Relaxed point defects in CuGaTeS (Cc)

Each is one defect in a periodic cell, named by the atoms that it adds and removes. Nearby atoms may have rearranged, and its site needn't be the most stable one. Unless it was free, the lattice is the bulk crystal's, which may come from another functional.

One S vacancy (Cu12Ga12S11Te12, charge +2), loosely relaxed in r2SCAN:
47
Lattice="-3.9317 -8.0246 5.6159 3.9317 -8.0246 -5.6159 8.0978 -4.0123 5.6314" pbc="T T T"
Te 4.094 -8.912 -4.144
Ga 6.346 -8.951 -2.807
Ga 1.842 -4.903 -2.412
S 2.353 -11.022 -1.47
Te 6.171 -11.123 -1.413
Te 2.143 -7.156 -1.329
Ga 0.409 -10.617 -0.457
Ga 8.367 -11.202 -0.004
Cu 4.074 -10.764 -0.003
Ga 4.372 -7.152 0.082
Ga 0.239 -3.085 0.089
Te 4.179 -12.954 1.365
S 8.258 -13.038 1.401
S 4.261 -9.033 1.431
Te 8.216 -8.956 1.363
S 0.243 -5.003 1.401
Te 4.157 -4.956 1.409
Te 0.142 -8.983 1.468
Cu 6.059 -17.268 2.745
Ga -1.636 -4.89 2.74
Cu 10.017 -13.26 2.814
Ga 6.374 -12.845 2.757
Cu 6.077 -9.233 2.805
Ga 2.414 -8.901 2.82
Cu 2.028 -5.264 2.81
Ga 6.381 -4.896 2.764
Cu 2.714 -13.319 3.316
Te 6.214 -15.089 4.146
Te 2.179 -11.075 4.241
S 6.299 -11.023 4.211
Te 6.214 -7.06 4.205
Te -1.709 -7.035 4.186
S 2.293 -7.037 4.212
S 2.291 -15.199 4.307
S -1.807 -10.977 4.312
Cu 8.098 -19.4 5.186
Cu 4.117 -14.758 5.598
Ga 4.43 -11.132 5.609
Cu 0.04 -10.819 5.645
Ga 0.465 -7.159 5.635
Cu 4.091 -6.783 5.596
Cu 8.064 -10.82 5.665
S 4.328 -12.999 7.01
S 0.314 -9.021 7.013
Te 4.266 -8.948 7.005
Cu 6.044 -13.252 8.477
S 2.293 -11.031 9.747

One S vacancy (Cu12Ga12S11Te12, charge -2), loosely relaxed in r2SCAN:
47
Lattice="-3.9317 -8.0246 5.6159 3.9317 -8.0246 -5.6159 8.0978 -4.0123 5.6314" pbc="T T T"
Te 4.066 -8.778 -4.264
Ga 6.238 -8.84 -2.782
S 2.203 -11.025 -1.517
Te 6.135 -11.045 -1.376
Te 2.116 -7.079 -1.357
Ga 0.401 -12.032 -0.012
Cu 3.937 -10.828 -0.018
Ga 4.257 -7.246 0.049
Cu -0.021 -6.905 0.048
Ga 0.383 -3.028 -0.024
Ga 8.35 -11.045 0.059
Te 0.212 -9.29 1.253
S 0.266 -4.978 1.333
S 8.165 -12.996 1.372
Te 4.173 -4.973 1.41
Te 3.991 -12.977 1.46
S 4.264 -9.071 1.476
Te 8.488 -8.971 1.546
Ga -1.55 -4.809 2.748
Cu 6.015 -17.195 2.825
Cu 9.989 -13.197 2.779
Ga 6.3 -12.926 2.821
Cu 6.176 -9.206 2.785
Ga 2.282 -8.899 2.757
Cu 2.026 -5.198 2.81
Ga 6.383 -4.845 2.804
Ga -0.732 -12.934 2.859
Cu 1.783 -13.211 3.002
Te -1.731 -7.083 4.053
Te 6.21 -15.06 4.237
S -1.724 -10.988 4.241
S 6.285 -11.027 4.217
S 2.229 -7.014 4.207
Te 6.234 -7.031 4.221
S 2.23 -15.063 4.314
Te 2.207 -11.016 4.295
Cu 8.213 -18.551 5.45
Ga 4.443 -11.14 5.635
Ga 0.359 -7.114 5.62
Cu 4.061 -6.787 5.591
Cu 4.079 -14.916 5.673
Cu 0.017 -10.749 5.667
S 4.316 -13.029 7.015
Te 4.27 -8.946 7.036
S 0.259 -8.965 7.06
Cu 6.193 -13.314 8.334
S 2.345 -10.995 9.821

One S vacancy (Cu12Ga12S11Te12, charge -1, atomic moments summing to 0.8 μB), loosely relaxed in r2SCAN:
47
Lattice="-3.9317 -8.0246 5.6159 3.9317 -8.0246 -5.6159 8.0978 -4.0123 5.6314" pbc="T T T"
Te 4.084 -8.813 -4.266
Ga 6.252 -8.85 -2.777
S 2.184 -11.046 -1.481
Te 6.141 -11.05 -1.372
Te 2.121 -7.089 -1.348
Cu 0.128 -14.485 -0.064
Ga 0.38 -11.907 0.018
Cu 3.943 -10.844 -0.015
Ga 0.398 -3.072 -0.047
Ga 8.358 -11.057 0.057
Ga 4.291 -7.209 0.053
Te 0.209 -9.249 1.26
S 0.261 -4.99 1.35
S 8.192 -13.003 1.382
Te 4.188 -4.956 1.429
Te 4.025 -12.985 1.469
S 4.261 -9.062 1.45
Te 8.471 -8.962 1.543
Cu 6.027 -17.22 2.819
Cu 10.026 -13.211 2.8
Ga -0.886 -12.979 2.798
Ga 6.342 -12.921 2.827
Cu 6.152 -9.199 2.786
Ga 2.3 -8.905 2.762
Cu 2.029 -5.206 2.815
Ga -1.576 -4.832 2.751
Ga 6.407 -4.822 2.83
Cu 1.717 -13.215 2.883
Te -1.763 -7.072 4.107
Te 6.216 -15.084 4.231
S -1.689 -11.008 4.214
S 6.282 -11.023 4.205
S 2.23 -7.024 4.205
Te 6.246 -7.03 4.217
S 6.311 -18.995 4.251
S 2.227 -15.034 4.272
Te 2.175 -11.055 4.253
Ga 4.426 -11.152 5.612
Ga 0.37 -7.129 5.623
Cu 4.067 -6.781 5.582
Cu 4.077 -14.898 5.652
Cu 8.063 -10.907 5.674
Cu 0.026 -10.751 5.671
S 4.317 -13.023 7.009
Te 4.259 -8.953 7.01
S 0.27 -8.978 7.062
Cu 6.188 -13.302 8.353

One Te vacancy (Cu12Ga12S12Te11, charge +2), loosely relaxed in r2SCAN:
47
Lattice="-3.9317 -8.0246 5.6159 3.9317 -8.0246 -5.6159 8.0978 -4.0123 5.6314" pbc="T T T"
Te 4.07 -8.903 -4.146
Ga 6.337 -8.954 -2.84
S 2.253 -11.091 -1.436
Te 6.2 -11.12 -1.431
Ga 0.372 -11.147 -0.106
Cu 4.062 -10.861 -0.059
Cu 0.014 -14.777 0.003
Ga 8.398 -11.174 -0.015
Ga 0.272 -3.097 0.055
Ga 5.116 -7.2 0.405
Te 0.263 -8.964 1.339
S 0.208 -12.958 1.376
Te 4.161 -12.999 1.369
S 8.216 -13.002 1.434
S 4.26 -9.085 1.363
S 0.266 -5.017 1.393
Te 4.208 -5.01 1.404
Te 8.161 -9.016 1.484
Ga -1.666 -12.114 2.396
Cu 9.995 -13.651 2.571
Cu 2.017 -13.169 2.744
Cu 6.046 -17.253 2.826
Ga 6.337 -12.918 2.814
Cu -1.884 -9.41 2.76
Ga 2.429 -8.871 2.843
Cu 2.06 -5.287 2.793
Ga -1.614 -4.962 2.795
Cu 5.971 -9.216 2.864
Ga 6.411 -4.84 2.869
S 2.281 -15.025 4.047
Te 6.18 -15.088 4.24
Te 2.247 -11.09 4.206
S 6.246 -11.04 4.2
Te -1.792 -7.16 4.192
Te 6.203 -7.052 4.247
S 2.297 -7.023 4.236
S -1.693 -11.044 4.385
Ga 0.418 -7.189 5.61
Cu 3.926 -14.885 5.654
Ga 4.421 -11.177 5.657
Cu 0.187 -10.833 5.653
Cu 4.076 -6.792 5.669
Cu 7.726 -10.808 5.833
S 4.322 -13.074 7.047
S 0.339 -9.042 7.024
Te 4.26 -8.978 7.053
S 2.388 -10.999 9.855

One Te vacancy (Cu12Ga12S12Te11, charge -2), loosely relaxed in r2SCAN:
47
Lattice="-3.9317 -8.0246 5.6159 3.9317 -8.0246 -5.6159 8.0978 -4.0123 5.6314" pbc="T T T"
Te 4.107 -8.848 -4.144
Ga 6.381 -8.791 -2.764
Ga 2.448 -5.337 -2.359
S 2.26 -11.021 -1.386
Te 6.189 -11.047 -1.429
Ga 3.747 -7.462 -0.548
Ga 0.373 -11.19 0.018
Ga 8.376 -11.05 0.016
Cu 4.073 -10.765 0.028
Ga 0.374 -2.987 -0.011
Te 4.152 -5.094 1.228
S 0.268 -12.999 1.371
Te 4.228 -12.96 1.406
S 8.274 -12.979 1.417
Te 0.283 -8.945 1.373
S 0.283 -4.923 1.387
S 4.323 -9.067 1.519
Te 8.308 -8.964 1.499
Cu 10.046 -13.512 2.661
Ga 6.271 -4.895 2.704
Cu 6.066 -17.249 2.819
Cu 2.056 -13.258 2.77
Ga 6.415 -12.916 2.828
Cu 6.152 -9.256 2.837
Ga 2.504 -8.934 2.823
Cu 2.135 -5.207 2.774
Ga -1.581 -4.855 2.802
S 2.276 -15.02 4.209
S 6.309 -11.048 4.248
S -1.746 -10.949 4.241
Te -1.748 -7.05 4.187
S 2.312 -7.011 4.207
Te 6.255 -7.039 4.215
Te 6.244 -15.082 4.254
Te 2.198 -11.089 4.251
Cu 8.107 -18.783 5.577
Ga 4.408 -11.171 5.627
Ga 0.462 -7.128 5.619
Cu 4.12 -6.769 5.616
Cu 4.037 -14.854 5.652
Cu 0.028 -10.823 5.675
Cu 7.856 -10.77 5.838
S 4.32 -13.021 7.033
S 0.341 -8.997 7.013
Te 4.289 -8.954 7.036
Cu 6.161 -13.239 8.395
S 2.356 -11.056 9.792

One Te vacancy (Cu12Ga12S12Te11, charge +1, atomic moments summing to 0.7 μB), loosely relaxed in r2SCAN:
47
Lattice="-3.9317 -8.0246 5.6159 3.9317 -8.0246 -5.6159 8.0978 -4.0123 5.6314" pbc="T T T"
Te 4.061 -8.888 -4.137
Ga 6.338 -8.915 -2.833
Te 6.181 -11.128 -1.479
S 2.247 -11.088 -1.445
Ga 0.397 -11.181 -0.072
Cu 4.065 -10.88 -0.07
Cu 0.016 -14.8 -0.022
Ga 8.346 -11.187 -0.017
Ga 0.307 -3.074 0.064
Ga 5.332 -7.261 0.573
Te 0.298 -8.933 1.306
S 0.222 -12.996 1.355
Te 4.169 -13.004 1.377
S 8.2 -13.028 1.43
S 4.229 -9.126 1.369
S 0.249 -5.013 1.393
Te 4.21 -5.042 1.377
Te 8.148 -9.086 1.501
Cu 9.988 -13.647 2.564
Cu 2.005 -13.177 2.737
Cu -1.862 -9.385 2.747
Ga 6.334 -12.937 2.827
Ga 2.429 -8.875 2.83
Cu 2.068 -5.302 2.77
Ga -1.616 -4.964 2.798
Cu 6.055 -17.244 2.86
Cu 5.956 -9.219 2.863
Ga 6.377 -4.839 2.861
S 2.264 -15.02 4.049
Te 2.211 -11.085 4.201
S 6.224 -11.046 4.203
Te -1.783 -7.162 4.184
S 2.297 -7.029 4.234
Te 6.184 -15.088 4.282
Te 6.222 -7.051 4.255
S -1.7 -11.054 4.43
Ga 4.385 -11.185 5.645
Ga 0.422 -7.186 5.618
Cu 3.913 -14.916 5.693
Cu 0.159 -10.809 5.681
Cu 4.086 -6.819 5.659
Cu 7.727 -10.784 5.806
S 0.356 -9.024 7.049
S 4.31 -13.057 7.052
Te 4.254 -8.994 7.06
Ga 6.424 -15.836 7.815
S 2.363 -11.015 9.866

One Te vacancy (Cu12Ga12S12Te11, charge -1, atomic moments summing to 0.7 μB), relaxed in r2SCAN:
47
Lattice="-3.9317 -8.0246 5.6159 3.9317 -8.0246 -5.6159 8.0978 -4.0123 5.6314" pbc="T T T"
Te 4.104 -8.891 -4.145
Ga 6.37 -8.825 -2.766
Ga 2.481 -5.319 -2.398
S 2.241 -11.048 -1.375
Te 6.19 -11.05 -1.402
Ga 3.938 -7.096 -0.469
Cu 0.016 -14.791 -0.019
Ga 0.353 -11.201 0.032
Ga 8.38 -11.091 0.033
Cu 4.061 -10.776 0.028
Ga 0.371 -3.041 -0.01
Te 4.182 -4.996 1.313
S 0.257 -13.027 1.415
Te 4.216 -12.962 1.406
S 8.261 -13.01 1.417
Te 0.252 -8.949 1.36
S 4.253 -8.95 1.358
S 0.278 -4.961 1.387
Te 8.332 -9.018 1.547
Cu 10.033 -13.589 2.63
Cu 6.064 -9.219 2.724
Cu 6.064 -17.261 2.819
Cu 2.06 -13.265 2.803
Ga 6.407 -12.92 2.831
Cu -1.928 -9.283 2.78
Ga 2.481 -8.885 2.777
Cu 2.107 -5.203 2.793
Ga -1.593 -4.887 2.808
Ga 6.342 -4.874 2.762
S 2.308 -15.029 4.233
Te 2.207 -11.058 4.212
S -1.726 -11.035 4.235
S 6.269 -11.011 4.189
Te -1.761 -7.091 4.199
Te 6.256 -7.055 4.199
S 2.31 -7.007 4.202
Te 6.241 -15.096 4.25
Ga 4.405 -11.172 5.621
Cu 0.056 -10.794 5.647
Ga 0.456 -7.132 5.615
Cu 4.121 -6.785 5.606
Cu 4.076 -14.884 5.685
Cu 7.785 -10.78 5.814
S 4.334 -13.033 7.035
S 0.338 -8.989 7.022
Te 4.284 -8.962 7.031
S 2.368 -11.04 9.826

One Cu vacancy (Cu11Ga12S12Te12, charge -1), loosely relaxed in r2SCAN:
47
Lattice="-3.9317 -8.0246 5.6159 3.9317 -8.0246 -5.6159 8.0978 -4.0123 5.6314" pbc="T T T"
Te 4.13 -8.922 -4.294
Cu 2.022 -9.25 -2.86
Ga 6.282 -8.912 -2.84
Ga 2.347 -4.844 -2.825
Te 6.155 -11.087 -1.402
S 2.203 -11.021 -1.407
Te 2.15 -7.065 -1.436
Ga 0.356 -11.173 0.04
Ga 8.404 -11.177 -0.038
Cu 4.005 -10.835 -0.001
Ga 4.345 -7.171 -0.02
Cu 0.019 -6.809 -0.016
Ga 0.335 -3.133 0.044
S 0.253 -12.996 1.436
Te 4.213 -13.002 1.42
S 8.276 -13.037 1.396
Te 0.168 -8.952 1.429
S 4.247 -9.033 1.399
Te 8.215 -8.991 1.404
S 0.237 -5.027 1.408
Te 4.185 -4.984 1.392
Cu 6.05 -17.298 2.816
Cu 2.046 -13.255 2.814
Ga 6.423 -12.914 2.814
Cu 6.061 -9.26 2.799
Ga 2.391 -8.887 2.813
Cu 2.045 -5.238 2.811
Ga 6.375 -4.882 2.816
Cu -1.973 -9.177 2.861
Ga -1.605 -4.918 2.855
S 2.282 -15.066 4.209
Te 6.255 -15.102 4.223
Te 2.244 -11.079 4.224
S -1.745 -11.028 4.224
S 6.301 -11.044 4.222
Te 6.242 -7.093 4.21
S 2.285 -7.029 4.226
Te -1.863 -7.034 4.317
Cu 4.096 -14.837 5.612
Ga 4.446 -11.168 5.645
Cu 0.08 -10.815 5.606
Ga 0.391 -7.17 5.593
Cu 4.105 -6.815 5.615
S 4.327 -13.043 7.035
S 0.319 -9.027 7.024
Te 4.287 -8.979 7.046
S 2.361 -11.075 9.801

One Ga vacancy (Cu12Ga11S12Te12, charge -3), loosely relaxed in r2SCAN:
47
Lattice="-3.9317 -8.0246 5.6159 3.9317 -8.0246 -5.6159 8.0978 -4.0123 5.6314" pbc="T T T"
Te 4.08 -8.937 -4.192
Ga 6.287 -8.864 -2.797
Cu 1.918 -9.122 -2.728
Te 2.178 -6.888 -1.539
Te 6.157 -11.092 -1.421
S 2.224 -11.002 -1.446
Ga 4.209 -7.218 -0.068
Cu 0.104 -6.834 -0.063
Ga 0.42 -11.27 0.039
Cu 4.016 -10.822 -0.008
Ga 0.449 -3.065 -0.015
Ga 8.335 -11.047 0.078
S 0.251 -13.039 1.35
Te 4.186 -12.988 1.436
S 8.25 -13.027 1.394
Te 0.178 -8.997 1.375
S 4.245 -9.049 1.437
S 0.245 -5 1.37
Te 4.197 -4.986 1.383
Te 8.345 -9.007 1.555
Cu 1.978 -13.301 2.778
Ga 6.421 -12.918 2.827
Cu 6.116 -9.261 2.753
Ga 2.36 -8.921 2.792
Cu 2.05 -5.244 2.783
Ga -1.574 -4.854 2.801
Ga 6.36 -4.899 2.825
Cu 6.069 -17.249 2.85
Te 2.197 -11.097 4.23
S -1.739 -11.025 4.244
S 6.3 -11.04 4.232
Te -1.758 -7.075 4.157
Te 6.258 -7.082 4.24
S 2.279 -7.036 4.215
S 2.27 -15.064 4.252
Te 6.249 -15.083 4.271
Cu 8.13 -18.81 5.582
Ga 4.426 -11.191 5.619
Cu 0.011 -10.755 5.629
Ga 0.406 -7.143 5.619
Cu 4.101 -6.803 5.607
Cu 4.058 -14.953 5.703
S 4.309 -13.052 7.035
Te 4.281 -8.982 7.039
S 0.326 -8.991 7.057
Cu 6.12 -13.322 8.442
S 2.345 -11.052 9.838

One Ga vacancy (Cu12Ga11S12Te12, charge -2, atomic moments summing to 0.8 μB), loosely relaxed in r2SCAN:
47
Lattice="-3.9317 -8.0246 5.6159 3.9317 -8.0246 -5.6159 8.0978 -4.0123 5.6314" pbc="T T T"
Te 4.081 -8.936 -4.194
Ga 6.296 -8.872 -2.808
Te 2.102 -6.931 -1.518
Te 6.161 -11.082 -1.415
S 2.227 -11.004 -1.439
Ga 4.234 -7.162 -0.076
Cu 0.03 -14.794 -0.036
Ga 0.417 -11.277 0.036
Cu 4.018 -10.827 -0.005
Cu 0.051 -6.836 -0.038
Ga 0.445 -3.073 -0.022
Ga 8.341 -11.056 0.071
S 0.246 -13.04 1.366
Te 4.187 -12.981 1.435
S 8.248 -13.031 1.396
Te 0.194 -8.995 1.376
S 4.244 -9.024 1.4
S 0.244 -4.998 1.376
Te 4.191 -4.968 1.391
Te 8.375 -9.01 1.565
Cu 6.122 -9.253 2.72
Cu 1.983 -13.296 2.78
Ga 6.412 -12.922 2.825
Cu -1.962 -9.317 2.82
Ga 2.384 -8.909 2.797
Cu 2.045 -5.236 2.794
Ga -1.585 -4.859 2.796
Ga 6.369 -4.901 2.833
Cu 6.067 -17.251 2.853
Cu 10.02 -13.168 2.878
S 2.278 -15.063 4.244
S -1.72 -11.05 4.243
Te 2.194 -11.094 4.224
S 6.278 -11.031 4.217
Te -1.763 -7.075 4.163
Te 6.263 -7.088 4.238
S 2.282 -7.03 4.214
Te 6.251 -15.089 4.275
Ga 4.415 -11.184 5.622
Cu 0.015 -10.761 5.634
Ga 0.412 -7.141 5.62
Cu 4.103 -6.807 5.607
Cu 4.058 -14.944 5.698
S 4.318 -13.06 7.042
Te 4.276 -8.978 7.042
S 0.333 -8.991 7.053
S 2.351 -11.051 9.84

One interstitial S atom (Cu12Ga12S13Te12, charge -2), loosely relaxed in r2SCAN:
49
Lattice="-3.9317 -8.0246 5.6159 3.9317 -8.0246 -5.6159 8.0978 -4.0123 5.6314" pbc="T T T"
Te 4.619 -8.491 -4.679
Ga 6.356 -8.835 -2.868
Ga 2.223 -4.937 -2.662
Te 2.327 -7.344 -1.67
Te 6.035 -11.086 -1.455
S 1.907 -11.095 -0.982
Ga 8.248 -11.167 -0.026
Ga 4.336 -7.176 -0.015
Cu 3.882 -10.764 0.07
Ga 0.355 -3.177 0.164
Ga 0.158 -11.052 0.297
S 0.626 -5.423 0.932
S 8.146 -13.057 1.397
Te 4.143 -13.006 1.415
Te 4.237 -4.96 1.396
S 4.24 -8.994 1.463
Te 8.176 -8.998 1.452
S 0.137 -12.946 1.573
Te 0.095 -8.86 1.561
S -0.541 -2.852 2.226
Ga -1.095 -5.008 2.47
Cu 2.065 -5.332 2.738
Cu 6.201 -17.233 2.827
Cu 2.027 -13.292 2.847
Ga 6.316 -12.961 2.826
Ga 2.368 -8.873 2.838
Ga 6.426 -4.889 2.829
Cu 9.71 -13.689 2.871
Cu 6.044 -9.22 2.853
Cu -2.031 -9.158 2.966
Te 2.243 -11.09 4.221
S 6.268 -11.08 4.176
Te -1.778 -6.877 4.171
S 2.32 -15.054 4.276
Te 6.184 -15.095 4.293
S -1.754 -11.034 4.255
S 2.274 -7.03 4.257
Te 6.272 -7.047 4.255
Cu 8.246 -11.206 5.259
Cu 8.007 -18.365 5.465
Cu 0.093 -10.791 5.61
Ga 0.378 -7.184 5.635
Cu 4.093 -6.861 5.632
Cu 4.084 -14.816 5.695
Ga 4.438 -11.123 5.655
S 4.354 -13.011 7.059
S 0.45 -9.027 7.056
Te 4.434 -8.987 7.069
S 2.307 -11.02 9.833

One interstitial S atom (Cu12Ga12S13Te12, charge -1, atomic moments summing to 0.7 μB), loosely relaxed in r2SCAN:
49
Lattice="-3.9317 -8.0246 5.6159 3.9317 -8.0246 -5.6159 8.0978 -4.0123 5.6314" pbc="T T T"
Te 4.649 -8.485 -4.66
Ga 6.427 -8.803 -2.847
Ga 2.244 -4.93 -2.704
Te 2.275 -7.275 -1.573
Te 6.061 -11.061 -1.479
S 1.979 -11.087 -1.113
Ga 8.258 -11.156 -0.032
Cu 3.925 -10.794 0.02
Ga 4.359 -7.188 0.005
Ga 0.275 -3.425 0.073
Ga 0.208 -11.144 0.214
S 0.428 -5.466 1.157
Te 4.157 -13.002 1.401
S 8.146 -13.046 1.368
S 4.234 -9.033 1.436
Te 8.182 -8.993 1.441
Te 4.213 -4.978 1.406
Te 0.11 -8.986 1.547
S 0.184 -12.979 1.563
S -0.462 -2.616 2.058
Ga -1.329 -4.738 2.672
Cu 6.195 -17.238 2.836
Cu 9.778 -13.516 2.842
Ga 6.333 -12.946 2.816
Cu 6.037 -9.261 2.819
Ga 2.378 -8.905 2.838
Cu 2.057 -5.304 2.761
Ga 6.42 -4.891 2.82
Cu 2.063 -13.266 2.862
Cu -2.015 -9.211 2.964
S 6.28 -11.081 4.187
Te 6.227 -7.085 4.208
S 2.282 -7.038 4.232
Te -1.766 -6.919 4.18
Te 6.2 -15.097 4.277
S 2.332 -15.037 4.285
S -1.791 -11.08 4.296
Te 2.244 -11.087 4.258
Cu 8.197 -11.186 5.383
Cu 8.005 -18.401 5.467
Cu 0.071 -10.811 5.633
Ga 0.416 -7.179 5.627
Cu 4.084 -6.849 5.618
Cu 4.101 -14.81 5.696
Ga 4.463 -11.147 5.664
S 0.471 -9.028 7.04
S 4.363 -13.021 7.076
Te 4.393 -8.968 7.059
S 2.306 -11.03 9.827

One interstitial Te atom (Cu12Ga12S12Te13, charge -2), relaxed in r2SCAN:
49
Lattice="-3.9317 -8.0246 5.6159 3.9317 -8.0246 -5.6159 8.0978 -4.0123 5.6314" pbc="T T T"
Te 3.973 -8.852 -4.347
Ga 2.274 -4.866 -2.754
Cu 2.12 -9.362 -2.674
Ga 7.04 -8.939 -2.251
Te 5.265 -10.825 -2.225
Te 2.148 -7.099 -1.404
S 2.041 -11.195 -1.34
Ga 8.515 -10.152 -0.793
Te 7.041 -12.204 -0.507
Ga 0.174 -11.237 -0.036
Cu 3.898 -10.813 -0.036
Ga 4.334 -7.142 0.014
Ga 0.213 -3.039 -0.019
S 0.11 -5.084 1.224
Te 0.108 -9.015 1.326
S 0.173 -13.037 1.421
Te 4.142 -13.025 1.378
S 4.195 -9.063 1.354
Te 4.137 -4.948 1.411
Te 8.205 -8.908 1.499
S 8.33 -13.259 1.8
Cu 2.016 -13.309 2.739
Ga 2.306 -9.018 2.732
Cu 1.91 -5.378 2.677
Ga -1.684 -4.925 2.727
Ga 6.377 -12.995 2.804
Cu 5.983 -9.291 2.753
Ga 6.362 -4.8 2.805
S 6.202 -11.084 4.145
S 2.231 -7.167 4.092
Te 6.176 -7.06 4.087
Te 6.07 -15.122 4.248
Te 2.171 -11.164 4.172
S -1.784 -11.022 4.226
Te -1.807 -7.077 4.17
S 2.26 -14.968 4.265
Cu 8.012 -10.881 5.492
Ga 0.403 -7.148 5.528
Cu 8.076 -18.731 5.57
Ga 4.386 -11.164 5.59
Cu 0.037 -10.842 5.577
Cu 4.145 -6.616 5.58
Cu 4.003 -14.749 5.738
Te 4.324 -8.891 6.815
S 0.285 -8.99 6.87
S 4.309 -12.964 7.038
Cu 2.185 -9.043 8.131
Cu 6.116 -13.261 8.432
S 2.639 -10.822 9.528

One interstitial Te atom (Cu12Ga12S12Te13, charge -1, atomic moments summing to 0.7 μB), loosely relaxed in r2SCAN:
49
Lattice="-3.9317 -8.0246 5.6159 3.9317 -8.0246 -5.6159 8.0978 -4.0123 5.6314" pbc="T T T"
Te 3.964 -8.957 -4.353
Ga 2.267 -4.887 -2.774
Cu 2.047 -9.339 -2.729
Ga 7.09 -8.897 -2.238
Te 5.265 -10.732 -2.141
S 2.002 -11.17 -1.379
Te 2.14 -7.098 -1.413
Ga 8.553 -10.13 -0.793
Te 7.159 -12.253 -0.666
Ga 0.209 -3.119 -0.08
Cu 0.069 -14.757 -0.016
Ga 0.169 -11.227 -0.017
Cu 3.821 -10.823 -0.014
Ga 4.332 -7.146 0
S 4.189 -9.058 1.349
Te 0.095 -9.015 1.334
S 0.122 -5.084 1.251
S 0.183 -13.039 1.429
Te 4.149 -13.007 1.366
Te 4.142 -4.941 1.383
Te 8.185 -8.928 1.48
S 8.267 -13.176 1.712
Cu 6.116 -17.096 2.609
Cu 2.026 -13.283 2.744
Ga 2.3 -9.019 2.721
Cu 1.923 -5.29 2.693
Ga -1.696 -4.935 2.732
Ga 6.349 -12.964 2.823
Cu 5.968 -9.294 2.753
Ga 6.364 -4.797 2.8
S 2.227 -7.163 4.073
Te 6.148 -7.059 4.087
Te 2.168 -11.148 4.168
S 6.203 -11.065 4.161
S -1.783 -11.039 4.208
Te -1.773 -7.091 4.168
Te 6.084 -15.088 4.252
S 2.27 -14.948 4.263
Cu 8.018 -10.88 5.508
Ga 0.427 -7.157 5.537
Ga 4.375 -11.165 5.586
Cu 0.028 -10.829 5.566
Cu 4.103 -6.703 5.603
Cu 4.008 -14.747 5.744
S 0.313 -8.997 6.886
Te 4.297 -8.92 6.862
S 4.307 -12.957 7.043
Cu 6.106 -13.27 8.431
S 2.685 -10.869 9.614

One interstitial Ga atom (Cu12Ga13S12Te12, charge +3), loosely relaxed in r2SCAN:
49
Lattice="-3.9317 -8.0246 5.6159 3.9317 -8.0246 -5.6159 8.0978 -4.0123 5.6314" pbc="T T T"
Te 4.19 -8.938 -4.281
Ga 2.351 -4.922 -2.855
Cu 2.054 -9.228 -2.791
Ga 6.384 -8.876 -2.739
Te 6.127 -11.088 -1.411
Te 2.18 -7.101 -1.416
S 2.221 -11.07 -1.336
Ga 0.533 -3.173 -0.05
Ga 0.322 -11.143 0.041
Ga 8.33 -11.082 -0.034
Cu 4.022 -10.816 0.031
Ga 4.394 -7.178 0.02
Cu 0.038 -6.811 -0.007
S 0.275 -13.036 1.387
Te 4.168 -12.993 1.405
S 8.189 -12.972 1.392
Te 0.19 -8.958 1.412
S 4.271 -9.032 1.424
Te 8.203 -8.938 1.429
S 0.247 -5.021 1.383
Te 4.164 -4.975 1.401
Cu 2.04 -13.272 2.812
Cu 6.056 -9.367 2.778
Ga 2.395 -8.929 2.798
Cu 2.026 -5.213 2.792
Ga 6.364 -4.811 2.774
Cu 6.002 -17.248 2.867
Ga 6.313 -12.938 2.866
Ga -1.537 -4.98 2.942
Te 6.319 -7.118 4.141
S 2.3 -15.027 4.231
S -1.615 -11.066 4.158
Te 2.236 -11.094 4.215
S 6.325 -11.061 4.242
Te -1.775 -7.164 4.233
S 2.213 -7.035 4.162
Te 6.221 -15.106 4.257
Cu 3.93 -6.83 5.549
Cu 8.112 -18.778 5.572
Cu 4.082 -14.79 5.641
Ga 4.445 -11.22 5.568
Cu 0.124 -10.827 5.63
Ga 0.429 -7.174 5.654
Ga 5.986 -6.855 6.798
S 0.331 -9.043 7.028
S 4.327 -13.015 7.052
Te 4.267 -9.018 7.086
Cu 6.14 -13.313 8.4
S 2.359 -11.027 9.84

One interstitial Ga atom (Cu12Ga13S12Te12, charge +1), loosely relaxed in r2SCAN:
49
Lattice="-3.9317 -8.0246 5.6159 3.9317 -8.0246 -5.6159 8.0978 -4.0123 5.6314" pbc="T T T"
Te 4.004 -8.885 -4.209
Ga 2.33 -4.895 -2.877
Ga 6.258 -8.777 -2.806
S 2.185 -11.06 -1.423
Te 2.125 -7.058 -1.414
Te 6.176 -11.033 -1.31
Ga 0.342 -11.174 -0.009
Ga 8.436 -11.191 0.046
Cu 3.941 -10.865 -0.001
Ga 4.312 -7.259 -0.044
Ga 0.333 -3.12 -0.004
S 8.256 -13.063 1.406
S 0.266 -13.039 1.375
Te 4.19 -13.005 1.407
S 4.254 -9.078 1.389
Te 0.212 -8.979 1.372
Te 8.203 -8.986 1.39
S 0.148 -5.122 1.425
Te 4.348 -5.11 1.436
Ga 2.339 -3.271 1.517
Cu 6.055 -17.282 2.81
Cu 2.041 -13.271 2.794
Cu 10.021 -13.265 2.844
Ga 6.397 -12.922 2.812
Cu 6.062 -9.276 2.777
Ga 2.396 -8.92 2.788
Cu 2.016 -5.348 2.833
Ga -1.676 -4.937 2.842
Ga 6.536 -4.918 2.878
S -1.72 -11.056 4.093
Te 6.237 -15.111 4.21
S 2.274 -15.012 4.244
Te 2.251 -11.105 4.192
S 6.281 -11.046 4.196
Te -1.79 -7.133 4.212
S 2.311 -7.082 4.238
Te 6.252 -7.124 4.223
Cu 0.142 -10.725 5.532
Cu 8.097 -18.805 5.591
Cu 4.104 -14.836 5.606
Ga 4.446 -11.166 5.623
Cu 8.066 -10.858 5.592
Ga 0.42 -7.139 5.598
Cu 4.12 -6.825 5.623
S 4.368 -13.051 6.998
S 0.328 -8.964 7.048
Te 4.254 -8.992 7.028
Cu 6.171 -13.275 8.369
S 2.376 -11.046 9.817
